Relaxed structures from a DFT study of these cases:
- the reaction NH2* + pyrrole → NC4H4* + NH3 on amorphous Si3N4 with 4.3 NH2 and 4.3 NH per nm²
- the reaction pyrrole → NC4H4* + H* (by N-H scission, opening one of the surface's Si-N bonds) on amorphous Si3N4 with 4.3 NH2 and 4.3 NH per nm²
- pyrrole adsorbed on amorphous Si3N4 with 4.3 NH2 and 4.3 NH per nm²

They can include metastable forms and reference structures, such as a clean host or a free molecule. Learned potentials proposed many of the starting structures, and made any amorphous part.

A slab (C4H33N47Si31), relaxed in r2SCAN+rVV10 with the first 39 atoms held:
115
Lattice="10.7284 0 0 0.5929 10.8538 0 0 0 27.5" pbc="T T F"
H 2.188 4.547 6
H 5.754 2.33 6.18
H 10.494 4.26 6.169
H 3.997 7.335 6.398
H 6.981 8.052 6.418
H 3.483 2.948 6.589
H 6.258 10.457 6.727
H 5.228 4.858 6.786
Si 1.007 4.578 6.898
H 1.956 8.568 7.009
H 10.335 1.802 7.178
N 3.734 6.919 7.282
Si 5.192 1.868 7.478
N 3.711 2.662 7.536
N 8.811 6.255 7.483
H 2.967 10.382 7.474
N 5.474 0.144 7.553
H 8.732 0.884 7.606
H 11.187 8.916 7.608
N 0.959 6.191 7.706
Si 7.428 7.49 7.714
N 8.138 0.096 7.828
Si 4.791 5.75 7.882
Si 2.231 7.385 7.867
N 10.335 8.554 8.019
N 1.193 3.546 8.276
Si 10.277 6.88 8.401
N 3.258 10.443 8.433
Si 10.619 2.415 8.501
N 6.178 6.616 8.522
Si 6.696 0.455 8.708
N 6.376 2.136 8.84
Si 2.89 3.427 8.774
Si 9.291 9.658 8.783
Si 8.696 4.95 8.914
N 7.897 8.588 8.904
N 9.094 3.269 8.985
N 3.942 4.813 9.137
N 2.371 7.853 9.543
Si 2.227 0.797 9.613
N 0.517 1.112 9.603
Si 3.465 9.266 9.629
Si 7.501 3.03 9.83
N 9.797 5.987 9.786
N 7.269 4.739 9.878
N 3.069 2.256 9.991
N 4.979 8.681 9.975
Si 6.639 8.934 10.018
Si 6.404 6.188 10.206
N 7.147 10.538 10.326
N 9.745 10.411 10.367
Si 3.895 5.108 10.82
N 3.337 10.547 10.821
Si 10.573 0.201 11.05
Si 1.95 7.1 11.123
N 6.941 7.607 11.1
N 4.985 6.292 11.218
N 2.285 5.375 11.306
N 7.819 2.455 11.439
Si 10.015 5.765 11.442
Si 8.441 10.314 11.503
Si 3.665 2.477 11.603
N 4.646 3.815 11.573
Si 4.753 7.961 11.577
N 10.507 4.137 11.777
N 11.103 7.068 11.817
N 3.062 8.029 12.078
N 4.78 1.291 12.165
N 0.865 9.677 12.196
Si 4.396 10.753 12.225
N 10.535 1.409 12.29
Si 9.457 2.788 12.26
N 8.843 8.838 12.324
Si 1.416 4.267 12.383
N 8.644 5.999 12.434
Si 6.485 1.781 12.513
H 5.115 4.023 12.451
Si 7.832 7.485 12.541
N 2.252 2.759 12.577
Si 10.471 8.448 12.647
N 5.247 9.311 12.579
N 7.419 0.399 12.883
Si 2.358 9.354 13.001
H 8.552 5.348 13.204
N 2.432 0.087 13.302
Si 1.324 1.447 13.263
H 5.712 9.16 13.468
H 7.833 10.668 13.688
N 6.221 2.898 13.786
N 9.073 3.218 13.904
N 1.202 4.797 14.019
N 6.935 7.549 14.023
H 7.027 3.365 14.18
H 0.768 5.7 14.16
H 3.241 6.742 14.207
H 6.2 6.864 14.156
H 9.834 3.766 14.299
N 10.325 8.028 14.319
H 8.882 2.432 14.514
H 5.495 2.695 14.456
H 2.005 4.73 14.63
N 2.422 8.661 14.636
H 7.542 7.517 14.834
H 11.115 7.669 14.835
N 0.896 1.646 14.917
H 9.899 8.751 14.886
C 2.868 7.398 14.974
H 0.449 2.514 15.175
H 1.689 1.498 15.529
C 2.018 9.286 15.798
H 1.599 10.278 15.761
C 2.741 7.226 16.331
H 3.029 6.347 16.889
C 2.193 8.429 16.855
H 1.964 8.642 17.887

A slab (H28N46Si31), relaxed in r2SCAN+rVV10 with the first 39 atoms held:
105
Lattice="10.7284 0 0 0.5929 10.8538 0 0 0 27.5" pbc="T T F"
H 2.188 4.547 6
H 5.754 2.33 6.18
H 10.494 4.26 6.169
H 3.997 7.335 6.398
H 6.981 8.052 6.418
H 3.483 2.948 6.589
H 6.258 10.457 6.727
H 5.228 4.858 6.786
Si 1.007 4.578 6.898
H 1.956 8.568 7.009
H 10.335 1.802 7.178
N 3.734 6.919 7.282
Si 5.192 1.868 7.478
N 3.711 2.662 7.536
N 8.811 6.255 7.483
H 2.967 10.382 7.474
N 5.474 0.144 7.553
H 8.732 0.884 7.606
H 11.187 8.916 7.608
N 0.959 6.191 7.706
Si 7.428 7.49 7.714
N 8.138 0.096 7.828
Si 4.791 5.75 7.882
Si 2.231 7.385 7.867
N 10.335 8.554 8.019
N 1.193 3.546 8.276
Si 10.277 6.88 8.401
N 3.258 10.443 8.433
Si 10.619 2.415 8.501
N 6.178 6.616 8.522
Si 6.696 0.455 8.708
N 6.376 2.136 8.84
Si 2.89 3.427 8.774
Si 9.291 9.658 8.783
Si 8.696 4.95 8.914
N 7.897 8.588 8.904
N 9.094 3.269 8.985
N 3.942 4.813 9.137
N 2.371 7.853 9.543
Si 2.26 0.794 9.616
N 0.538 1.137 9.562
Si 3.485 9.261 9.629
Si 7.496 3.029 9.837
N 9.804 5.959 9.787
N 7.273 4.74 9.89
N 3.076 2.26 9.996
N 4.979 8.626 10.002
Si 6.639 8.916 10.04
Si 6.424 6.199 10.215
N 7.1 10.53 10.344
N 9.643 10.519 10.317
Si 3.917 5.1 10.822
N 3.424 10.559 10.807
Si 10.522 0.268 10.898
Si 1.961 7.07 11.101
N 7.042 7.586 11.095
N 5.013 6.284 11.249
N 2.291 5.348 11.266
Si 10.04 5.742 11.449
N 7.788 2.46 11.458
Si 8.421 10.338 11.511
Si 3.652 2.448 11.62
N 4.63 3.793 11.595
Si 4.697 7.944 11.617
N 0.962 9.683 11.613
N 10.532 4.113 11.831
N 11.107 7.057 11.759
N 3.031 7.994 12.142
N 4.74 1.269 12.239
N 10.479 1.355 12.27
Si 9.434 2.776 12.274
Si 4.377 10.706 12.261
Si 1.469 4.264 12.396
Si 10.634 8.577 12.424
N 8.955 8.863 12.38
Si 6.448 1.777 12.539
H 5.078 4.025 12.475
N 8.726 6.019 12.51
Si 7.919 7.504 12.541
N 2.223 2.695 12.581
N 5.264 9.277 12.586
Si 2.143 9.368 12.839
N 7.383 0.392 12.899
Si 1.269 1.399 13.224
H 8.59 5.319 13.232
N 2.944 10.832 13.316
H 5.747 9.114 13.463
H 7.842 10.672 13.719
N 6.193 2.863 13.834
N 9.004 3.207 13.907
N 0.857 8.816 13.877
N 1.614 4.984 13.953
N 7.032 7.621 14.034
H 1.301 5.938 14.058
H 6.911 3.477 14.183
H 6.411 6.849 14.25
H 8.563 2.448 14.416
H 5.371 2.79 14.41
H 9.852 3.436 14.417
H 0.962 8.151 14.63
H 1.355 4.417 14.749
N 0.784 1.831 14.832
H 7.62 7.788 14.841
H 10.738 1.276 15.175
H 1.545 1.732 15.494

A slab (C4H30N46Si31), relaxed in r2SCAN+rVV10 with the first 39 atoms held:
111
Lattice="10.7284 0 0 0.5929 10.8538 0 0 0 27.5" pbc="T T F"
H 2.188 4.547 6
H 5.754 2.33 6.18
H 10.494 4.26 6.169
H 3.997 7.335 6.398
H 6.981 8.052 6.418
H 3.483 2.948 6.589
H 6.258 10.457 6.727
H 5.228 4.858 6.786
Si 1.007 4.578 6.898
H 1.956 8.568 7.009
H 10.335 1.802 7.178
N 3.734 6.919 7.282
Si 5.192 1.868 7.478
N 3.711 2.662 7.536
N 8.811 6.255 7.483
H 2.967 10.382 7.474
N 5.474 0.144 7.553
H 8.732 0.884 7.606
H 11.187 8.916 7.608
N 0.959 6.191 7.706
Si 7.428 7.49 7.714
N 8.138 0.096 7.828
Si 4.791 5.75 7.882
Si 2.231 7.385 7.867
N 10.335 8.554 8.019
N 1.193 3.546 8.276
Si 10.277 6.88 8.401
N 3.258 10.443 8.433
Si 10.619 2.415 8.501
N 6.178 6.616 8.522
Si 6.696 0.455 8.708
N 6.376 2.136 8.84
Si 2.89 3.427 8.774
Si 9.291 9.658 8.783
Si 8.696 4.95 8.914
N 7.897 8.588 8.904
N 9.094 3.269 8.985
N 3.942 4.813 9.137
N 2.371 7.853 9.543
Si 2.26 0.794 9.614
N 0.539 1.14 9.562
Si 3.483 9.262 9.631
Si 7.496 3.03 9.84
N 9.811 5.948 9.786
N 7.275 4.742 9.893
N 3.078 2.259 9.991
N 4.978 8.627 9.997
Si 6.635 8.922 10.038
Si 6.426 6.204 10.217
N 7.103 10.533 10.344
N 9.646 10.523 10.316
Si 3.927 5.098 10.821
N 3.426 10.562 10.805
Si 10.528 0.268 10.901
Si 1.96 7.076 11.108
N 7.031 7.598 11.098
N 2.302 5.345 11.283
N 5.014 6.286 11.251
N 7.787 2.463 11.463
Si 10.028 5.758 11.453
Si 8.426 10.337 11.511
Si 3.666 2.448 11.607
N 4.648 3.789 11.579
Si 4.699 7.949 11.615
N 0.964 9.686 11.616
N 11.101 7.061 11.749
N 10.517 4.136 11.895
N 3.034 7.999 12.139
N 4.74 1.267 12.234
N 10.496 1.361 12.271
Si 9.426 2.756 12.306
Si 4.37 10.707 12.263
H 5.13 3.997 12.45
Si 1.454 4.251 12.364
Si 10.641 8.578 12.435
N 8.959 8.863 12.377
Si 6.446 1.772 12.54
N 8.703 6.026 12.499
Si 7.909 7.519 12.545
N 2.238 2.715 12.566
N 5.262 9.282 12.585
N 7.384 0.39 12.9
Si 2.138 9.366 12.851
Si 1.287 1.418 13.238
H 8.504 5.299 13.177
N 2.938 10.837 13.312
H 5.745 9.122 13.462
H 7.849 10.666 13.719
N 6.168 2.884 13.819
N 8.979 3.144 13.938
N 0.867 8.792 13.884
N 1.561 4.97 13.993
N 7.03 7.642 14.039
H 6.931 3.407 14.222
H 3.665 4.665 14.241
H 6.372 6.902 14.255
H 8.546 2.347 14.397
H 5.412 2.695 14.459
H 9.836 3.31 14.465
H 10.296 5.578 14.457
H 0.996 8.047 14.559
C 2.753 5.034 14.687
N 0.821 1.921 14.813
C 0.586 5.507 14.801
H 7.62 7.792 14.847
H 0.307 1.244 15.362
H 1.564 2.316 15.375
C 2.534 5.605 15.917
C 1.148 5.905 15.991
H 3.281 5.79 16.673
H 0.623 6.352 16.821

A slab (C4H33N47Si31), relaxed in r2SCAN+rVV10 with the first 39 atoms held:
115
Lattice="10.7284 0 0 0.5929 10.8538 0 0 0 27.5" pbc="T T F"
H 2.188 4.547 6
H 5.754 2.33 6.18
H 10.494 4.261 6.169
H 3.997 7.335 6.398
H 6.981 8.052 6.417
H 3.483 2.948 6.589
H 6.258 10.457 6.727
H 5.228 4.859 6.786
Si 1.007 4.577 6.898
H 1.956 8.568 7.009
H 10.335 1.802 7.178
N 3.734 6.919 7.282
Si 5.192 1.868 7.478
N 3.711 2.662 7.536
N 8.811 6.255 7.483
H 2.967 10.382 7.474
N 5.474 0.144 7.553
H 8.732 0.884 7.605
H 11.187 8.916 7.608
N 0.959 6.191 7.706
Si 7.428 7.49 7.714
N 8.138 0.096 7.828
Si 4.791 5.75 7.882
Si 2.231 7.385 7.867
N 10.335 8.554 8.019
N 1.193 3.546 8.275
Si 10.277 6.88 8.401
N 3.258 10.443 8.433
Si 10.619 2.415 8.501
N 6.178 6.616 8.522
Si 6.697 0.455 8.707
N 6.376 2.136 8.839
Si 2.889 3.427 8.774
Si 9.291 9.658 8.783
Si 8.696 4.95 8.914
N 7.897 8.588 8.904
N 9.094 3.269 8.985
N 3.942 4.813 9.137
N 2.371 7.853 9.543
Si 2.261 0.794 9.617
N 0.538 1.136 9.561
Si 3.486 9.261 9.63
Si 7.498 3.03 9.838
N 9.798 5.967 9.781
N 7.276 4.742 9.893
N 3.077 2.26 9.996
N 4.98 8.626 10
Si 6.639 8.919 10.04
Si 6.424 6.2 10.214
N 7.103 10.532 10.345
N 9.644 10.514 10.321
Si 3.926 5.089 10.826
N 3.424 10.558 10.811
Si 10.525 0.265 10.9
Si 1.968 7.061 11.102
N 7.034 7.59 11.099
N 5.014 6.281 11.247
N 2.301 5.336 11.287
Si 10.032 5.745 11.436
N 7.794 2.466 11.457
Si 8.421 10.332 11.519
Si 3.658 2.445 11.62
N 4.639 3.787 11.601
Si 4.708 7.942 11.617
N 0.963 9.678 11.616
N 10.516 4.111 11.786
N 11.112 7.045 11.756
N 3.037 7.984 12.144
N 4.742 1.269 12.245
N 10.492 1.356 12.272
Si 9.441 2.766 12.269
Si 4.382 10.704 12.266
Si 1.431 4.233 12.366
Si 10.637 8.567 12.419
N 8.96 8.854 12.38
Si 6.459 1.774 12.544
H 5.104 3.992 12.483
N 8.736 6.024 12.513
Si 7.915 7.504 12.546
N 2.22 2.696 12.575
N 5.262 9.276 12.589
Si 2.146 9.355 12.837
N 7.376 0.382 12.893
Si 1.281 1.38 13.241
H 8.53 5.299 13.19
N 2.943 10.817 13.322
H 5.769 9.119 13.453
N 6.218 2.91 13.811
H 7.957 10.747 13.781
N 9.081 3.223 13.906
N 0.863 8.793 13.876
N 1.306 4.824 14.003
N 7.014 7.593 14.024
H 0.955 5.772 14.076
H 7.051 3.362 14.169
H 9.849 3.752 14.31
H 6.447 6.788 14.261
H 8.822 2.472 14.536
H 2.171 4.766 14.526
H 5.603 2.613 14.556
H 0.985 8.105 14.605
H 7.543 7.875 14.838
N 0.869 1.622 14.912
H 0.676 2.585 15.163
H 9.388 9.281 15.221
H 1.625 1.288 15.499
H 10.024 0.58 15.564
C 8.965 10.097 15.782
N 9.103 0.378 15.97
H 6.925 9.562 16.411
C 7.732 10.278 16.38
C 8.366 1.285 16.678
C 7.137 0.722 16.95
H 8.778 2.244 16.95
H 6.34 1.183 17.511
